Relaxed structures: Fm-3m TaN(100) on P63/mmc Ho(0001)

8 cells of TaN(100) on 7 of Ho(0001), with [01-1] along [1-100]; the film is strained by +1.4% and +0.3% in the plane and −0.1% along its normal. The learned potential PET-MAD placed the film on the substrate, for up to three pairs of terminations. DFT then relaxed up to 6 Å on each side of the interface, with the rest of the substrate held and the rest of the film rigid, and the same atoms of each slab alone.

The interface (35 Ho, 48 N and 48 Ta atoms), relaxed in r2SCAN+rVV10:
131
Lattice="0 6.2262 0 -12.5815 -3.1131 0 0 0 38.4" pbc="T T F"
Ho -10.784 -2.088 6.575
Ho -8.986 1.025 6.575
Ho -5.392 1.025 6.575
Ho -1.797 1.025 6.575
Ho -7.189 4.138 6.575
Ho -3.594 4.138 6.575
Ho 0 4.138 6.575
Ho -8.986 -1.041 9.332
Ho -5.392 -1.041 9.332
Ho -10.784 2.073 9.332
Ho -7.189 2.072 9.332
Ho -3.594 2.073 9.332
Ho 0.001 2.073 9.332
Ho -1.797 5.186 9.332
Ho -10.784 -2.075 12.205
Ho -8.987 1.038 12.205
Ho -5.392 1.038 12.205
Ho -1.797 1.038 12.205
Ho -7.189 4.151 12.205
Ho -3.595 4.151 12.205
Ho 0 4.151 12.205
Ho -8.954 -1.017 14.907
Ho -5.45 -0.972 14.933
Ho -3.525 2.15 14.942
Ho -0.019 2.103 14.915
Ho -7.122 2.151 14.968
Ho -1.855 5.261 14.963
Ho -10.779 1.986 15.075
Ho -10.774 -2.048 17.635
Ho -4.961 0.924 17.898
Ho -1.572 0.937 17.929
Ho -4.05 4.041 17.931
Ho -7.425 4.032 17.954
Ho -8.332 0.917 18.094
Ho -0.669 4.046 18.11
N -10.806 -2.147 19.887
N -4.676 0.907 20.239
N -10.838 0.951 20.177
N -1.291 0.985 20.295
N -4.341 4.035 20.269
N -7.701 4.064 20.308
Ta -5.998 -0.76 20.423
Ta -2.95 -0.484 20.429
N -7.753 0.925 20.374
Ta -3.024 2.335 20.422
Ta -6.057 2.565 20.441
N -1.272 4.068 20.387
Ta -12.239 -0.709 20.473
Ta -9.362 -0.704 20.469
Ta -12.226 2.622 20.465
Ta -9.37 2.601 20.463
Ta -10.848 -2.121 22.442
Ta -1.449 0.827 22.491
Ta -10.719 0.896 22.49
Ta -7.832 0.926 22.457
Ta -4.463 0.929 22.468
Ta -7.545 3.969 22.49
Ta -4.663 3.961 22.451
Ta -1.405 4.191 22.455
N -3.076 -0.726 22.644
N -12.477 -0.579 22.634
N -6.122 -0.542 22.616
N -6.13 2.308 22.649
N -2.892 2.554 22.617
N -9.155 -0.729 22.66
N -12.34 2.458 22.651
N -9.228 2.568 22.651
N -10.818 -2.102 24.606
N -10.707 0.919 24.686
N -7.744 0.935 24.687
N -4.34 0.94 24.662
N -1.358 0.925 24.689
N -7.496 4.013 24.685
N -4.581 4.012 24.676
N -1.251 4.121 24.654
Ta -9.141 -0.746 24.888
Ta -2.908 -0.715 24.877
Ta -12.373 -0.554 24.881
Ta -6.036 -0.527 24.866
Ta -6.043 2.306 24.876
Ta -12.256 2.529 24.898
Ta -9.226 2.608 24.878
Ta -2.845 2.593 24.879
Ta -11.019 -2.26 26.878
Ta -11.019 0.853 26.878
Ta -7.874 0.853 26.878
Ta -4.729 0.853 26.878
Ta -1.583 0.853 26.878
Ta -7.874 3.966 26.878
Ta -4.729 3.966 26.878
Ta -1.583 3.966 26.878
N -9.457 -0.701 27.06
N -6.312 -0.701 27.06
N -3.166 -0.701 27.06
N -9.457 2.412 27.06
N -6.312 2.412 27.06
N -3.166 2.412 27.06
N -0.021 2.412 27.06
N -0.021 5.525 27.06
N -10.925 -2.254 29.071
N -10.925 0.859 29.071
N -7.779 0.86 29.071
N -4.634 0.859 29.071
N -1.488 0.86 29.071
N -7.779 3.973 29.071
N -4.634 3.973 29.071
N -1.488 3.973 29.071
Ta -12.5 -0.702 29.311
Ta -9.355 -0.702 29.311
Ta -6.209 -0.702 29.311
Ta -3.064 -0.702 29.311
Ta -12.5 2.412 29.311
Ta -9.355 2.412 29.311
Ta -6.209 2.412 29.311
Ta -3.064 2.412 29.311
Ta -11.027 -2.276 31.231
Ta -11.027 0.837 31.231
Ta -7.882 0.837 31.231
Ta -4.737 0.837 31.231
Ta -1.591 0.837 31.231
Ta -7.882 3.95 31.231
Ta -4.737 3.95 31.231
Ta -1.591 3.95 31.231
N -9.452 -0.716 31.584
N -6.306 -0.716 31.584
N -3.161 -0.716 31.584
N -9.452 2.397 31.584
N -6.306 2.397 31.584
N -3.161 2.397 31.584
N -0.016 2.397 31.584
N -0.016 5.511 31.584

The strained slab of Fm-3m TaN(100) alone (48 N and 48 Ta atoms), relaxed in r2SCAN+rVV10:
96
Lattice="0 6.2262 0 -12.5815 -3.1131 0 0 0 25.6" pbc="T T F"
N -4.362 1.081 7.033
N -7.458 1.059 7.064
N -7.461 4.203 7.081
N -4.36 4.194 7.065
N -10.603 -2.146 7.213
N -10.617 1.045 7.167
N -1.216 1.047 7.178
N -1.245 4.092 7.192
Ta -5.896 -0.453 7.437
Ta -12.146 -0.581 7.521
Ta -9.019 -0.472 7.486
Ta -2.83 -0.467 7.484
Ta -12.266 2.5 7.511
Ta -8.973 2.621 7.481
Ta -5.907 2.644 7.455
Ta -2.836 2.621 7.463
Ta -10.729 -1.994 9.45
Ta -1.288 0.846 9.45
Ta -7.606 0.987 9.392
Ta -4.334 0.957 9.392
Ta -7.506 3.97 9.394
Ta -4.467 3.994 9.377
N -5.979 -0.596 9.532
Ta -10.709 0.849 9.455
Ta -1.225 4.234 9.455
N -9.035 -0.651 9.616
N -2.923 -0.677 9.622
N -12.434 -0.591 9.62
N -5.963 2.401 9.614
N -12.122 2.547 9.622
N -9.224 2.522 9.576
N -2.745 2.538 9.558
N -10.54 -2.115 11.619
N -10.618 0.984 11.636
N -7.447 1.012 11.58
N -4.286 0.99 11.59
N -1.23 1.007 11.629
N -7.442 4.088 11.598
N -4.36 4.13 11.575
N -1.114 4.105 11.627
Ta -12.161 -0.622 11.833
Ta -2.729 -0.611 11.846
Ta -5.897 -0.516 11.846
Ta -9.022 2.539 11.841
Ta -12.16 2.605 11.847
Ta -2.764 2.629 11.844
Ta -8.977 -0.552 11.856
Ta -5.851 2.545 11.859
Ta -10.939 -2.246 13.824
Ta -10.939 0.868 13.824
Ta -7.794 0.868 13.824
Ta -4.649 0.868 13.824
Ta -1.503 0.868 13.824
Ta -7.794 3.981 13.824
Ta -4.649 3.981 13.824
Ta -1.503 3.981 13.824
N -12.522 -0.687 14.007
N -9.377 -0.687 14.007
N -6.232 -0.687 14.007
N -3.086 -0.687 14.007
N -12.522 2.426 14.007
N -9.377 2.426 14.007
N -6.232 2.426 14.007
N -3.086 2.426 14.007
N -10.845 -2.239 16.017
N -10.845 0.874 16.017
N -7.699 0.874 16.017
N -4.554 0.874 16.017
N -1.409 0.874 16.017
N -7.699 3.987 16.017
N -4.554 3.987 16.017
N -1.409 3.987 16.017
Ta -12.42 -0.687 16.257
Ta -9.275 -0.687 16.257
Ta -6.129 -0.687 16.257
Ta -2.984 -0.687 16.257
Ta -12.42 2.426 16.257
Ta -9.275 2.426 16.257
Ta -6.129 2.426 16.257
Ta -2.984 2.426 16.257
Ta -10.947 -2.262 18.177
Ta -10.947 0.851 18.177
Ta -7.802 0.851 18.177
Ta -4.657 0.851 18.177
Ta -1.511 0.851 18.177
Ta -7.802 3.965 18.177
Ta -4.657 3.965 18.177
Ta -1.511 3.965 18.177
N -12.517 -0.701 18.53
N -9.372 -0.701 18.53
N -6.226 -0.701 18.53
N -3.081 -0.701 18.53
N -12.517 2.412 18.53
N -9.372 2.412 18.53
N -6.226 2.412 18.53
N -3.081 2.412 18.53
